Relaxed point defects in Cd5OS4 (I-4)

Each is one defect in a periodic cell, named by the atoms that it adds and removes. Nearby atoms may have rearranged, and its site needn't be the most stable one. Unless it was free, the lattice is the bulk crystal's, which may come from another functional.

One Cd vacancy (Cd29O6S24), relaxed in r2SCAN:
59
Lattice="4.5089 4.5089 8.559 -4.5089 -4.5089 8.559 9.0178 -9.0178 17.118" pbc="T T T"
Cd 0.861 -1.618 4.429
O -0.026 -0.103 5.842
Cd 1.668 0.83 6.981
Cd 3.718 -2.814 7.324
S 2.578 -0.94 8.587
S -1.363 -2.428 9.219
Cd 4.475 0.014 9.992
Cd 0.84 -1.601 10.302
S -1.956 -5.368 11.348
S 1.872 -3.649 11.406
S 5.42 -1.851 11.432
S 3.592 1.87 11.457
Cd 1.666 0.894 12.741
Cd -0.085 -4.603 12.763
Cd 5.284 -6.169 12.983
Cd 3.688 -2.893 12.994
S 0.935 -6.428 14.24
S -0.966 -2.688 14.178
O 4.513 -4.521 14.257
S 2.552 -0.971 14.257
S 6.299 0.942 14.379
Cd 2.856 -5.335 15.499
Cd 6.162 -3.745 15.53
Cd 4.526 -0.334 15.564
Cd 8.22 -7.423 15.846
Cd 0.709 -1.693 15.901
O 0.024 -8.965 17.124
S 3.629 -7.156 17.109
S 7.171 -5.456 17.108
S 1.841 -3.636 17.086
S 5.421 -1.936 17.204
Cd 9.181 -4.506 18.321
Cd 1.686 -8.18 18.381
Cd 7.419 -0.822 18.352
Cd 5.308 -6.107 18.722
Cd 3.561 -2.819 18.793
S 8.175 -2.737 19.872
S 2.649 -9.899 19.999
S 6.403 -8.059 19.979
O 4.467 -4.501 19.98
Cd 6.173 -3.678 21.112
Cd 2.819 -5.248 21.252
Cd 4.51 -8.98 21.428
Cd 7.86 -7.626 21.934
S 7.239 -5.365 22.743
S 10.886 -3.61 22.717
S 3.567 -7.092 22.845
S 5.471 -10.806 22.908
Cd 7.382 -9.884 24.315
Cd 5.325 -5.997 24.326
Cd 9.117 -4.524 24.273
O 13.299 -4.623 25.485
S 6.475 -7.869 25.568
S 9.972 -6.382 25.721
Cd 11.968 -5.297 26.963
Cd 8.254 -7.327 27.322
S 6.133 -10.995 27.733
O 9.074 -8.93 28.596
Cd 7.373 -9.841 29.704
